Relaxed structures: Fm-3m LiI(100) on Fm-3m LaN(100)

4 cells of LiI(100) on 5 of LaN(100), with [01-1] along [01-3]; the film is strained by −0.9% and −0.9% in the plane and +0.8% along its normal. The learned potential PET-MAD placed the film on the substrate, for up to three pairs of terminations. DFT then relaxed up to 6 Å on each side of the interface, with the rest of the substrate held and the rest of the film rigid, and the same atoms of each slab alone.

The interface (28 I, 45 La, 28 Li and 45 N atoms), relaxed in r2SCAN+rVV10:
146
Lattice="3.7406 7.4812 0 -7.4812 3.7406 0 0 0 56" pbc="T T F"
La -7.479 3.743 6.766
La -3.738 3.743 6.766
La 0.002 3.743 6.766
La -3.738 7.483 6.766
La 0.002 7.484 6.766
N -1.877 1.858 6.859
N -5.617 5.598 6.859
N -1.877 5.598 6.859
N 1.864 5.598 6.859
N -1.877 9.339 6.859
N -0.004 0.003 9.211
N -3.744 3.743 9.211
N -0.004 3.743 9.211
N -3.744 7.484 9.211
N -0.004 7.484 9.211
La -1.868 1.871 9.292
La -5.608 5.611 9.292
La -1.868 5.611 9.292
La 1.873 5.611 9.292
La -1.868 9.352 9.292
La 0 0 11.887
N -1.87 1.87 11.887
La -3.741 3.741 11.887
La 0 3.741 11.887
N -5.611 5.611 11.887
N -1.87 5.611 11.887
N 1.87 5.611 11.887
La -3.741 7.481 11.887
La 0 7.481 11.887
N -1.87 9.351 11.887
N 0 0 14.532
La -1.87 1.87 14.532
N -3.741 3.741 14.532
N 0 3.741 14.532
La -5.611 5.611 14.532
La -1.87 5.611 14.532
La 1.87 5.611 14.532
N -3.741 7.481 14.532
N 0 7.481 14.532
La -1.87 9.351 14.532
La 0 0 17.177
N -1.87 1.87 17.177
La -3.741 3.741 17.177
La 0 3.741 17.177
N -5.611 5.611 17.177
N -1.87 5.611 17.177
N 1.87 5.611 17.177
La -3.741 7.481 17.177
La 0 7.481 17.177
N -1.87 9.351 17.177
N 0 0 19.822
La -1.87 1.87 19.822
N -3.741 3.741 19.822
N 0 3.741 19.822
La -5.611 5.611 19.822
La -1.87 5.611 19.822
La 1.87 5.611 19.822
N -3.741 7.481 19.822
N 0 7.481 19.822
La -1.87 9.351 19.822
La 0 0 22.467
N -1.87 1.87 22.467
La -3.741 3.741 22.467
La 0 3.741 22.467
N -5.611 5.611 22.467
N -1.87 5.611 22.467
N 1.87 5.611 22.467
La -3.741 7.481 22.467
La 0 7.481 22.467
N -1.87 9.351 22.467
La -1.869 1.837 25.133
La -1.887 5.596 25.141
La 1.857 5.576 25.136
La -1.866 9.342 25.139
N -7.464 3.77 25.199
N -3.776 3.754 25.194
La -5.61 5.588 25.198
N -0.012 7.468 25.223
N 0.022 3.714 25.252
N -3.752 7.449 25.277
N -1.885 2.009 27.515
N -1.787 5.66 27.53
N 1.894 5.794 27.499
N -1.914 9.484 27.529
La -3.74 3.638 27.726
La -0.069 3.725 27.718
La 0.007 7.395 27.718
La 3.689 7.407 27.711
La -3.689 7.47 27.736
N -5.532 5.748 27.803
Li -5.607 5.681 29.789
I -0.464 0.999 31.126
I 1.447 4.619 31.076
I -1.901 7.351 31.068
I -3.906 3.659 31.215
Li -1.335 4.684 31.508
Li -3.531 9.558 31.55
Li 0.549 8.507 31.58
Li -0.218 1.381 34.214
Li 1.555 5.008 34.24
Li -4.066 3.355 34.311
I -1.228 4.194 34.288
Li -2.198 7.007 34.321
I 0.652 7.93 34.293
I -3.11 9.783 34.302
I -4.963 6.061 34.365
I -0.296 1.386 37.3
I -4.036 3.256 37.3
Li -1.231 4.191 37.3
I 1.575 5.126 37.3
Li -4.972 6.061 37.3
I -2.166 6.997 37.3
Li 0.639 7.932 37.3
Li -3.101 9.802 37.3
Li -0.296 1.386 40.309
Li -4.036 3.256 40.309
I -1.231 4.191 40.309
Li 1.575 5.126 40.309
I -4.972 6.061 40.309
Li -2.166 6.997 40.309
I 0.639 7.932 40.309
I -3.101 9.802 40.309
I -0.296 1.386 43.319
I -4.036 3.256 43.319
Li -1.231 4.191 43.319
I 1.575 5.126 43.319
Li -4.972 6.061 43.319
I -2.166 6.997 43.319
Li 0.639 7.932 43.319
Li -3.101 9.802 43.319
I -1.226 4.192 46.252
I -4.966 6.063 46.252
I 0.644 7.933 46.252
I -3.096 9.803 46.252
Li -0.281 1.396 46.389
Li -4.022 3.266 46.389
Li 1.589 5.136 46.389
Li -2.152 7.007 46.389
Li -1.23 4.195 49.052
Li -4.971 6.065 49.052
Li 0.64 7.936 49.052
Li -3.1 9.806 49.052
I -0.296 1.385 49.33
I -4.037 3.255 49.33
I 1.574 5.125 49.33
I -2.167 6.996 49.33

The strained slab of Fm-3m LiI(100) alone (28 I and 28 Li atoms), relaxed in r2SCAN+rVV10:
56
Lattice="3.7406 7.4812 0 -7.4812 3.7406 0 0 0 32" pbc="T T F"
I -0.295 1.385 6.984
I -4.029 3.245 6.979
I 1.594 5.114 6.981
I -2.153 6.984 6.982
Li -1.225 4.177 7.259
Li -4.949 6.06 7.256
Li 0.664 7.912 7.258
Li -3.077 9.806 7.255
Li -0.284 1.392 9.921
Li -4.026 3.257 9.91
Li 1.586 5.13 9.905
Li -2.158 6.999 9.91
I -1.223 4.182 10.06
I -4.964 6.054 10.062
I 0.648 7.923 10.061
I -3.095 9.791 10.061
I -0.287 1.376 12.991
I -4.027 3.246 12.991
Li -1.222 4.181 12.991
I 1.584 5.116 12.991
Li -4.963 6.052 12.991
I -2.157 6.987 12.991
Li 0.648 7.922 12.991
Li -3.092 9.792 12.991
Li -0.287 1.376 16
Li -4.027 3.246 16
I -1.222 4.181 16
Li 1.584 5.116 16
I -4.963 6.052 16
Li -2.157 6.987 16
I 0.648 7.922 16
I -3.092 9.792 16
I -0.287 1.376 19.01
I -4.027 3.246 19.01
Li -1.222 4.181 19.01
I 1.584 5.116 19.01
Li -4.963 6.052 19.01
I -2.157 6.987 19.01
Li 0.648 7.922 19.01
Li -3.092 9.792 19.01
I -1.217 4.183 21.943
I -4.957 6.053 21.943
I 0.653 7.923 21.943
I -3.087 9.794 21.943
Li -0.272 1.386 22.08
Li -4.013 3.256 22.08
Li 1.598 5.127 22.08
Li -2.143 6.997 22.08
Li -1.221 4.185 24.743
Li -4.961 6.056 24.743
Li 0.649 7.926 24.743
Li -3.091 9.796 24.743
I -0.287 1.375 25.021
I -4.028 3.245 25.021
I 1.583 5.115 25.021
I -2.157 6.986 25.021
